Relaxed structures from a DFT study of these cases:
- a Si vacancy with added 2 H near the interface of Si3N4 on Si(001)
- a Si vacancy near the interface of Si3N4 on Si(001)

They can include metastable forms and reference structures, such as a clean host or a free molecule. Learned potentials proposed many of the starting structures, and made any amorphous part.

A periodic cell (H18N72Si162, charge -1, net moment 1 μB), relaxed in r2SCAN:
252
Lattice="11.5491 0 0 0 11.5491 0 0.5542 0.4135 28.1478" pbc="T T T"
N 6.859 3.531 0.025
Si 6.568 8.949 0.05
N 11.4 5.029 0.076
N 6.56 10.638 0.12
H 0.122 5.983 0.283
N 4.039 3.937 0.456
N 4.16 0.222 0.567
Si 9.716 0.457 0.799
Si 9.927 4.556 0.979
Si 9.724 8.464 0.971
Si 2.48 3.467 1.145
Si 5.641 3.802 1.216
Si 2.551 11.524 1.24
Si 2.817 7.734 1.335
Si 5.649 11.418 1.413
Si 5.214 7.837 1.552
Si 9.968 2.368 2.225
Si 2.128 5.672 2.351
Si 9.772 6.388 2.375
Si 5.886 5.81 2.515
Si 9.634 10.204 2.482
Si 5.991 1.922 2.584
Si 2.166 9.647 2.585
Si 2.267 1.813 2.708
Si 5.72 9.684 2.935
Si 8.035 2.167 3.737
Si 0.184 6.059 3.708
Si 0.2 2.153 3.8
Si 7.876 6.053 3.777
Si 0.099 9.891 3.777
Si 3.967 5.777 3.898
Si 7.83 9.854 3.96
Si 4.144 1.936 4.066
Si 3.844 9.74 4.23
Si 0.179 4.116 5.124
Si 7.931 4.087 5.131
Si 0.161 0.229 5.211
Si 7.895 0.274 5.242
Si 0.162 7.93 5.15
Si 7.857 7.889 5.247
Si 4.046 3.934 5.316
Si 3.949 7.705 5.333
Si 4.004 0.127 5.507
Si 9.827 4.074 6.54
Si 9.807 0.189 6.627
Si 2.059 4.039 6.579
Si 6.021 4.04 6.576
Si 2.013 7.85 6.623
Si 5.937 7.841 6.609
Si 9.808 7.863 6.569
Si 2.01 0.207 6.705
Si 6.012 0.192 6.702
Si 9.809 2.168 7.942
Si 2.036 2.162 8.002
Si 5.975 2.156 7.997
Si 2.046 5.941 7.979
Si 5.971 5.941 7.979
Si 9.809 5.963 7.972
Si 2.058 9.767 7.989
Si 5.974 9.755 7.987
Si 9.803 9.768 7.973
Si 4.004 2.166 9.311
Si 7.903 2.166 9.342
Si 4.006 5.968 9.296
Si 4.015 9.772 9.308
Si 11.686 2.168 9.373
Si 11.712 5.939 9.377
Si 7.879 5.951 9.356
Si 7.882 9.744 9.364
Si 11.712 9.754 9.379
Si 4.011 0.177 10.585
Si 7.887 0.194 10.617
Si 11.715 0.19 10.645
Si 3.992 4.093 10.691
Si 4.011 7.852 10.719
Si 7.855 4.068 10.769
Si 11.724 4.067 10.79
Si 7.858 7.83 10.781
Si 11.736 7.83 10.788
Si 5.937 0.264 11.916
Si 2.109 0.261 11.959
Si 9.793 11.698 11.985
Si 2.133 4.048 12.14
Si 5.873 4.04 12.095
Si 9.79 4.049 12.125
Si 9.794 7.788 12.139
Si 5.893 7.847 12.151
Si 2.139 7.86 12.174
Si 9.792 2.053 13.338
Si 2.116 9.92 13.35
Si 5.94 9.921 13.293
Si 2.448 2.093 13.398
Si 5.57 2.088 13.358
Si 9.797 9.777 13.364
Si 2.152 5.93 13.635
Si 5.854 5.902 13.594
Si 9.794 5.906 13.616
Si 0.322 2.014 14.521
Si 7.69 1.995 14.464
Si 4.053 10.283 14.639
Si 7.849 9.765 14.669
Si 11.726 9.814 14.706
Si 7.791 5.832 14.937
Si 11.765 5.92 15.005
Si 4.019 6.048 15.199
Si 4.127 8.384 15.949
Si 7.804 11.735 15.929
Si 7.807 3.693 16.046
Si 11.703 11.759 16.015
Si 4.061 0.625 16.135
Si 11.732 3.751 16.066
Si 7.76 7.877 16.129
Si 11.839 8 16.229
H 9.597 9.8 17.147
Si 9.692 0.669 17.24
Si 9.777 3.129 17.246
Si 9.732 8.308 17.287
Si 2.073 0.256 17.399
Si 3.975 4.219 17.388
Si 2.356 8.719 17.379
Si 5.973 11.677 17.407
Si 5.912 8.56 17.458
Si 6.162 3.15 17.669
Si 1.759 3.273 17.763
N 6.102 10.119 18.238
N 2.116 10.254 18.277
N 6.321 1.516 18.493
N 1.606 1.628 18.518
N 2.756 7.427 18.519
N 5.643 7.345 18.693
H 6.374 6.643 18.762
N 9.793 3.977 18.862
N 6.682 4.315 18.949
N 1.274 4.531 18.937
H 11.561 7.18 18.881
H 6.896 10.091 18.89
N 3.999 5.034 19.256
Si 4.165 6.848 19.352
N 11.122 9.89 19.442
Si 9.919 11.159 19.375
Si 1.335 7.337 19.506
Si 9.816 8.711 19.597
Si 8.239 4.05 19.678
Si 11.292 4.235 19.757
Si 1.235 10.15 19.78
Si 0.761 1.354 20.058
N 8.743 10.073 20.115
N 10.65 0.856 20.247
Si 6.443 1.658 20.224
Si 5.401 4.257 20.153
Si 2.402 4.879 20.241
H 10.027 1.641 20.407
N 1.619 8.723 20.535
N 7.834 2.611 20.641
N 5.115 2.683 20.695
N 0.496 2.921 20.662
N 1.724 6.329 20.79
N 1.574 11.523 20.824
H 4.021 10.265 20.852
N 9.3 7.758 20.985
H 6.168 8.721 20.964
N 8.392 5.043 21.096
N 4.127 7.117 21.124
N 10.944 5.063 21.272
N 6.006 0.548 21.517
H 6.502 5.799 21.518
Si 2.561 7.714 21.503
N 5.761 5.112 21.594
Si 8.361 9.216 21.591
Si 9.593 6.15 21.681
N 6.631 9.204 21.734
N 3.101 4.368 21.754
N 3.996 10.386 21.868
Si 11.251 3.488 22.047
Si 8.309 3.585 22.004
Si 4.896 1.776 22.151
Si 4.279 5.691 22.184
Si 2.655 11.461 22.215
N 3.18 1.564 22.349
Si 5.709 10.558 22.289
N 9.792 2.778 22.397
H 11.598 8.752 22.463
Si 2.514 3.096 22.805
H 11.034 11.565 22.795
N 11.318 7.969 23.044
N 2.43 8.066 23.096
N 0.834 3.043 23.21
N 8.973 9.535 23.229
N 9.299 6.413 23.42
N 7.991 3.803 23.716
N 5.45 2.021 23.809
Si 9.827 8.081 23.826
N 2.113 10.829 23.8
N 10.905 11.518 23.806
N 8.232 0.936 23.857
Si 9.109 2.408 23.912
N 4.234 5.934 23.887
Si 1.118 7.425 23.919
N 6.062 10.808 23.999
N 1.373 5.78 24.066
H 4.455 7.917 24.223
Si 9.241 11.073 24.175
N 3.105 3.526 24.337
Si 2.683 9.238 24.304
Si 6.597 0.868 24.438
H 0.611 5.265 24.498
Si 8.401 5.322 24.48
Si 2.837 5.193 24.727
N 4.315 8.812 24.682
Si 11.993 2.738 24.833
Si 0.815 11.533 24.767
N 7.051 6.296 24.881
Si 5.503 5.635 25.006
N 10.287 2.503 25.076
Si 4.476 2.788 25.055
N 1.418 8.424 25.314
Si 5.567 9.76 25.286
N 1.307 1.483 25.523
N 10.109 8.393 25.55
N 5.243 4.134 25.777
N 11.956 4.085 25.888
N 8.821 10.831 25.853
N 9.123 4.879 26.013
N 11.909 10.707 26.141
N 6.583 0.999 26.181
N 3.932 1.729 26.304
Si 10.318 3.72 26.25
N 6.989 8.835 26.277
Si 11.677 9.03 26.257
Si 6.772 7.072 26.439
Si 8.828 9.219 26.354
N 2.821 5.328 26.466
N 4.748 10.574 26.512
N 5.194 6.515 26.553
Si 2.314 1.715 26.936
Si 5.041 0.629 26.995
H 4.046 10.031 26.996
Si 8.009 11.934 27.029
Si 1.422 4.574 27.149
Si 4.447 5.057 27.06
H 10.287 3.255 27.634
Si 8.588 5.079 27.683
N 7.794 6.579 27.682
Si 12.005 11.074 27.822
N 9.042 1.329 27.892
N 2.063 3.182 27.929
H 2.993 8.332 28.05
N 11.609 9.243 28.022
N 2.045 11.884 27.991
H 7.753 2.977 28.124
H 8.38 7.309 28.076
N 8.848 8.996 28.062

A periodic cell (H18N72Si162, charge -1, net moment 1 μB), relaxed in r2SCAN:
252
Lattice="11.5491 0 0 0 11.5491 0 0.5542 0.4135 28.1478" pbc="T T T"
N 6.863 3.534 0.025
Si 6.566 8.952 0.042
N 11.403 5.031 0.086
N 6.562 10.64 0.122
H 0.116 5.992 0.275
N 4.04 3.936 0.46
N 4.161 0.225 0.572
Si 9.717 0.46 0.795
Si 9.926 4.562 0.978
Si 9.722 8.469 0.967
Si 2.482 3.465 1.143
Si 5.643 3.802 1.212
Si 2.552 11.523 1.238
Si 2.818 7.731 1.324
Si 5.65 11.418 1.413
Si 5.213 7.838 1.543
Si 9.969 2.373 2.216
Si 2.128 5.669 2.34
Si 9.772 6.394 2.372
Si 5.886 5.812 2.505
Si 9.633 10.207 2.477
Si 5.994 1.923 2.577
Si 2.167 9.642 2.576
Si 2.268 1.812 2.704
Si 5.719 9.681 2.929
Si 8.038 2.169 3.725
Si 0.187 6.061 3.696
Si 0.201 2.156 3.788
Si 7.875 6.054 3.766
Si 0.1 9.888 3.764
Si 3.967 5.777 3.886
Si 7.829 9.852 3.95
Si 4.146 1.936 4.057
Si 3.843 9.738 4.221
Si 0.181 4.119 5.111
Si 7.931 4.088 5.117
Si 0.167 7.929 5.136
Si 0.165 0.23 5.19
Si 7.894 0.275 5.222
Si 7.855 7.888 5.236
Si 4.047 3.935 5.303
Si 3.949 7.704 5.321
Si 4.005 0.127 5.494
Si 9.828 4.076 6.522
Si 9.811 7.858 6.548
Si 9.81 0.187 6.596
Si 2.06 4.04 6.565
Si 6.022 4.04 6.561
Si 2.015 7.85 6.611
Si 5.936 7.842 6.596
Si 2.01 0.208 6.686
Si 6.014 0.192 6.682
Si 9.811 2.162 7.909
Si 9.809 9.77 7.935
Si 2.036 2.16 7.983
Si 5.978 2.154 7.977
Si 2.048 5.94 7.965
Si 5.972 5.941 7.963
Si 9.812 5.963 7.955
Si 2.06 9.77 7.97
Si 5.977 9.759 7.968
Si 4.007 2.162 9.288
Si 7.913 2.159 9.311
Si 11.68 2.162 9.343
Si 4.008 5.968 9.281
Si 7.881 5.953 9.335
Si 7.896 9.744 9.326
Si 4.018 9.78 9.287
Si 11.707 9.756 9.347
Si 11.714 5.94 9.361
Si 4.02 0.182 10.573
Si 7.905 0.185 10.582
Si 11.71 0.188 10.617
Si 3.998 4.083 10.667
Si 7.872 4.059 10.731
Si 7.869 7.841 10.749
Si 4.014 7.861 10.692
Si 11.717 4.056 10.757
Si 11.729 7.842 10.759
Si 2.102 0.254 11.93
Si 5.965 0.259 11.883
Si 5.896 4.031 12.05
Si 9.798 11.694 11.969
Si 2.125 4.045 12.098
Si 9.793 4.052 12.107
Si 9.795 7.788 12.119
Si 2.133 7.878 12.132
Si 5.905 7.869 12.109
Si 5.651 2.076 13.322
Si 9.793 2.054 13.316
Si 9.793 9.772 13.349
Si 2.102 9.928 13.335
Si 5.947 9.934 13.282
Si 2.358 2.088 13.37
Si 5.893 5.91 13.505
Si 2.128 5.937 13.554
Si 9.8 5.909 13.601
Si 0.287 2.022 14.54
Si 7.722 2.009 14.473
Si 4.043 10.311 14.618
Si 7.851 9.761 14.665
Si 11.716 9.797 14.697
Si 7.793 5.835 14.914
Si 4.029 5.942 14.996
Si 11.777 5.913 14.985
Si 4.112 8.344 15.914
Si 7.829 11.737 15.918
Si 11.663 11.743 15.996
Si 7.839 3.709 16.055
Si 11.756 3.762 16.087
Si 7.758 7.873 16.122
Si 4.008 0.718 16.226
Si 11.843 7.984 16.223
Si 3.988 3.239 16.672
H 9.609 9.788 17.131
Si 9.693 0.684 17.26
Si 9.799 3.154 17.252
Si 9.735 8.296 17.283
Si 5.888 8.534 17.437
Si 2.361 8.682 17.381
Si 6.021 11.71 17.418
Si 1.983 11.796 17.425
Si 6.208 3.137 17.684
Si 1.788 3.222 17.782
N 6.036 10.124 18.18
N 2.116 10.242 18.259
N 6.398 1.498 18.518
N 1.518 1.585 18.534
N 2.772 7.425 18.53
H 6.359 6.629 18.715
N 5.651 7.359 18.701
N 9.808 3.988 18.864
H 11.587 7.167 18.892
H 6.768 10.086 18.901
N 6.666 4.31 18.952
N 1.343 4.486 18.957
N 4.028 5.087 19.433
Si 4.183 6.819 19.383
N 11.124 9.892 19.437
Si 9.909 11.154 19.393
Si 1.36 7.323 19.524
Si 9.819 8.706 19.593
Si 8.241 4.058 19.68
Si 11.329 4.228 19.76
Si 1.24 10.14 19.786
Si 0.716 1.331 20.094
N 8.729 10.058 20.097
Si 5.379 4.281 20.177
N 10.61 0.827 20.314
Si 6.46 1.667 20.252
Si 2.482 4.882 20.254
H 9.99 1.607 20.506
N 1.631 8.721 20.541
N 7.844 2.624 20.653
N 5.124 2.682 20.7
N 0.469 2.9 20.674
N 1.758 6.324 20.805
N 1.568 11.512 20.835
H 4.011 10.242 20.874
N 9.309 7.761 20.982
H 6.13 8.653 21.046
N 8.402 5.056 21.09
N 4.167 7.167 21.17
N 10.961 5.069 21.268
N 6.012 0.55 21.532
Si 2.587 7.717 21.516
H 6.523 5.78 21.585
Si 8.355 9.211 21.585
N 5.789 5.085 21.66
Si 9.608 6.154 21.677
N 6.628 9.207 21.743
N 3.096 4.365 21.809
N 3.995 10.392 21.885
Si 8.301 3.608 22.013
Si 11.25 3.497 22.056
Si 4.89 1.784 22.156
Si 4.295 5.697 22.199
Si 2.653 11.464 22.229
Si 5.708 10.561 22.299
N 3.175 1.565 22.365
N 9.786 2.804 22.412
H 11.601 8.749 22.458
Si 2.51 3.1 22.833
H 11.031 11.57 22.797
N 11.316 7.973 23.044
N 2.421 8.075 23.106
N 0.826 3.041 23.223
N 8.973 9.543 23.221
N 9.297 6.42 23.417
N 7.983 3.816 23.727
N 5.444 2.027 23.817
Si 9.825 8.088 23.821
N 2.109 10.834 23.813
N 10.901 11.525 23.809
N 8.227 0.946 23.86
Si 9.101 2.421 23.92
N 4.228 5.943 23.908
Si 1.113 7.427 23.923
N 6.059 10.814 24.009
N 1.365 5.785 24.083
H 4.446 7.918 24.239
Si 9.236 11.082 24.172
Si 2.676 9.241 24.313
Si 6.591 0.876 24.441
N 3.09 3.525 24.371
H 0.603 5.271 24.516
Si 8.399 5.334 24.482
Si 2.833 5.199 24.736
N 4.308 8.816 24.694
Si 11.984 2.739 24.842
Si 0.808 11.537 24.771
N 7.048 6.306 24.889
Si 5.502 5.639 25.013
N 10.277 2.506 25.088
Si 4.473 2.794 25.066
N 1.412 8.426 25.322
Si 5.562 9.764 25.291
N 1.299 1.484 25.533
N 10.104 8.397 25.548
N 5.245 4.138 25.788
N 11.951 4.084 25.9
N 8.817 10.836 25.851
N 9.124 4.895 26.015
N 11.898 10.71 26.144
N 6.582 1.005 26.187
N 3.931 1.73 26.314
Si 10.312 3.727 26.255
N 6.987 8.84 26.284
Si 11.672 9.032 26.258
Si 6.771 7.077 26.446
Si 8.827 9.225 26.351
N 2.818 5.337 26.479
N 4.752 10.576 26.524
N 5.195 6.519 26.567
Si 2.312 1.717 26.938
Si 5.042 0.632 27
H 4.038 10.038 26.997
Si 8.008 11.938 27.028
Si 4.445 5.062 27.066
Si 1.421 4.577 27.155
H 10.268 3.265 27.64
Si 8.588 5.088 27.683
N 7.792 6.585 27.692
Si 12.004 11.075 27.822
N 9.041 1.33 27.894
N 2.061 3.183 27.934
H 2.992 8.33 28.04
N 11.61 9.244 28.025
N 2.044 11.883 27.993
H 7.757 2.98 28.118
H 8.384 7.316 28.076
N 8.849 9.002 28.06

A periodic cell (H18N72Si162), relaxed in r2SCAN:
252
Lattice="11.5491 0 0 0 11.5491 0 0.5542 0.4135 28.1478" pbc="T T T"
N 6.861 3.527 0.026
Si 6.567 8.946 0.047
N 11.399 5.028 0.095
N 6.556 10.635 0.124
H 0.105 5.991 0.284
N 4.038 3.935 0.463
N 4.155 0.218 0.576
Si 9.715 0.449 0.807
Si 9.922 4.551 0.983
Si 9.724 8.461 0.967
Si 2.48 3.459 1.147
Si 5.641 3.792 1.214
Si 2.546 11.513 1.24
Si 2.816 7.713 1.33
Si 5.644 11.406 1.417
Si 5.213 7.822 1.546
Si 9.966 2.357 2.225
Si 2.124 5.652 2.349
Si 9.768 6.379 2.381
Si 5.884 5.795 2.513
Si 9.633 10.187 2.492
Si 5.991 1.907 2.579
Si 2.161 9.624 2.579
Si 2.265 1.798 2.705
Si 5.717 9.663 2.935
Si 8.033 2.14 3.731
Si 0.181 6.032 3.708
Si 0.198 2.126 3.795
Si 7.872 6.027 3.778
Si 0.096 9.853 3.782
Si 3.964 5.749 3.893
Si 7.826 9.818 3.964
Si 4.143 1.908 4.058
Si 3.838 9.708 4.225
Si 0.179 4.083 5.118
Si 7.925 4.054 5.125
Si 0.161 0.198 5.201
Si 7.89 0.244 5.232
Si 0.16 7.89 5.161
Si 4.042 3.902 5.306
Si 3.942 7.671 5.327
Si 7.849 7.852 5.258
Si 4 0.097 5.497
Si 9.824 4.027 6.526
Si 9.805 0.148 6.609
Si 2.059 3.997 6.57
Si 6.013 3.998 6.568
Si 2.017 7.805 6.63
Si 5.922 7.798 6.613
Si 9.802 7.805 6.58
Si 2.008 0.169 6.695
Si 6.007 0.154 6.69
Si 9.807 2.122 7.926
Si 2.035 2.119 7.994
Si 5.969 2.113 7.988
Si 2.051 5.886 7.979
Si 5.956 5.888 7.977
Si 9.807 5.887 7.981
Si 2.06 9.731 7.981
Si 5.961 9.72 7.977
Si 9.798 9.729 7.952
Si 4.001 2.11 9.307
Si 7.902 2.116 9.324
Si 4.001 5.896 9.314
Si 7.862 5.877 9.348
Si 4.01 9.733 9.311
Si 7.876 9.695 9.336
Si 11.682 2.115 9.357
Si 11.723 5.866 9.379
Si 11.704 9.699 9.352
Si 4.009 11.688 10.603
Si 7.883 11.693 10.589
Si 11.7 11.682 10.614
Si 3.989 4.005 10.72
Si 4.008 7.8 10.7
Si 7.868 7.772 10.732
Si 7.829 3.992 10.775
Si 11.737 3.988 10.801
Si 11.734 7.777 10.756
Si 2.077 11.692 11.944
Si 5.957 11.718 11.915
Si 9.784 11.641 11.954
Si 9.78 4.038 12.1
Si 9.795 7.743 12.099
Si 2.125 7.787 12.138
Si 5.919 7.758 12.083
Si 5.851 3.946 12.15
Si 2.143 3.974 12.189
Si 5.948 9.801 13.237
Si 9.756 2.026 13.261
Si 9.818 9.726 13.332
Si 2.131 9.822 13.337
Si 2.151 1.949 13.445
Si 5.704 1.943 13.452
Si 2.154 5.889 13.614
Si 5.857 5.86 13.557
Si 9.801 5.89 13.6
Si 7.779 2.018 14.5
Si 11.672 1.998 14.585
Si 7.859 9.665 14.616
Si 4.094 10.299 14.558
Si 11.736 9.762 14.688
Si 7.796 5.818 14.909
Si 11.768 5.915 14.99
Si 3.844 1.486 15.112
Si 4.032 5.92 15.112
Si 7.956 11.675 15.804
Si 4.125 8.372 15.877
Si 11.634 11.705 15.995
Si 7.858 3.72 16.074
Si 11.725 3.778 16.088
Si 7.804 7.842 16.136
Si 11.859 7.988 16.24
Si 3.969 3.539 16.542
H 9.603 9.799 17.121
Si 2.023 0.379 17.329
Si 9.706 0.682 17.297
Si 9.801 3.16 17.276
Si 9.763 8.315 17.306
Si 5.911 8.519 17.38
Si 2.402 8.745 17.35
Si 6.477 11.679 17.528
Si 6.163 3.214 17.638
Si 1.807 3.303 17.742
N 6.08 10.15 18.125
N 2.179 10.348 18.18
N 6.377 1.52 18.499
N 1.554 1.666 18.497
N 2.806 7.474 18.497
N 5.646 7.458 18.724
N 9.808 4.006 18.868
N 6.656 4.321 18.94
N 1.339 4.549 18.931
H 11.61 7.234 18.885
H 6.478 6.983 19.059
H 5.989 10.065 19.136
N 4.027 5.126 19.425
Si 4.191 6.859 19.377
N 11.177 9.922 19.402
Si 9.953 11.173 19.419
Si 1.395 7.386 19.494
Si 9.859 8.738 19.613
Si 8.234 4.08 19.669
Si 1.302 10.209 19.728
Si 11.339 4.269 19.753
Si 0.767 1.392 20.065
N 8.803 10.098 20.148
Si 5.37 4.31 20.17
Si 2.475 4.93 20.245
N 10.663 0.882 20.27
Si 6.451 1.702 20.264
H 10.035 1.65 20.483
N 1.706 8.793 20.49
N 7.847 2.638 20.633
N 5.114 2.706 20.686
N 0.504 2.952 20.663
N 1.77 6.387 20.782
N 1.614 11.568 20.793
H 3.995 10.24 20.89
N 9.304 7.773 20.974
N 8.399 5.071 21.082
N 4.191 7.2 21.17
N 10.965 5.098 21.263
H 6.06 8.529 21.262
N 6.009 0.574 21.524
Si 2.609 7.77 21.5
H 6.545 5.763 21.613
Si 8.36 9.226 21.588
N 5.781 5.1 21.657
Si 9.608 6.171 21.677
N 6.625 9.252 21.708
N 3.087 4.403 21.798
N 3.997 10.416 21.895
Si 11.259 3.52 22.047
Si 8.314 3.618 22.002
Si 4.888 1.811 22.16
Si 4.292 5.721 22.202
Si 2.655 11.496 22.225
Si 5.707 10.587 22.306
N 3.177 1.597 22.362
N 9.796 2.808 22.388
H 11.594 8.799 22.494
Si 2.51 3.132 22.827
H 11.027 11.578 22.799
N 11.311 7.987 23.031
N 2.416 8.105 23.089
N 0.829 3.061 23.216
N 8.969 9.548 23.226
N 9.297 6.429 23.414
N 7.994 3.823 23.71
N 5.447 2.045 23.816
Si 9.825 8.096 23.825
N 2.101 10.858 23.8
N 10.895 11.532 23.809
N 8.228 0.956 23.857
Si 9.111 2.427 23.905
N 4.226 5.963 23.91
Si 1.114 7.446 23.909
N 6.056 10.835 24.012
N 1.366 5.804 24.08
H 4.435 7.923 24.249
Si 9.232 11.089 24.177
Si 2.675 9.265 24.303
N 3.092 3.545 24.366
Si 6.594 0.894 24.45
H 0.604 5.297 24.522
Si 8.399 5.339 24.481
Si 2.831 5.218 24.742
N 4.308 8.834 24.681
Si 11.991 2.756 24.838
Si 0.802 11.551 24.773
N 7.047 6.311 24.884
Si 5.499 5.649 25.017
N 10.284 2.52 25.072
Si 4.468 2.805 25.068
N 1.412 8.446 25.306
Si 5.562 9.775 25.292
N 1.298 1.496 25.531
N 10.105 8.404 25.548
N 5.242 4.147 25.789
N 11.952 4.098 25.898
N 8.811 10.841 25.853
N 9.119 4.894 26.012
N 11.894 10.72 26.144
N 6.581 1.016 26.194
Si 10.313 3.733 26.25
N 3.929 1.738 26.314
N 6.987 8.843 26.282
Si 11.673 9.041 26.254
Si 6.772 7.081 26.446
Si 8.826 9.229 26.352
N 2.816 5.346 26.484
N 4.748 10.585 26.521
N 5.195 6.526 26.568
Si 2.309 1.721 26.941
Si 5.038 0.639 27.003
H 4.041 10.042 27
Si 8.005 11.938 27.036
Si 4.444 5.069 27.071
Si 1.42 4.582 27.16
H 10.265 3.254 27.628
Si 8.584 5.083 27.684
N 7.792 6.583 27.691
Si 12.001 11.075 27.825
N 9.04 1.324 27.906
N 2.058 3.185 27.935
H 2.988 8.307 28.046
N 11.61 9.244 28.022
N 2.04 11.884 27.992
H 7.759 2.974 28.121
H 8.388 7.31 28.076
N 8.85 9 28.061
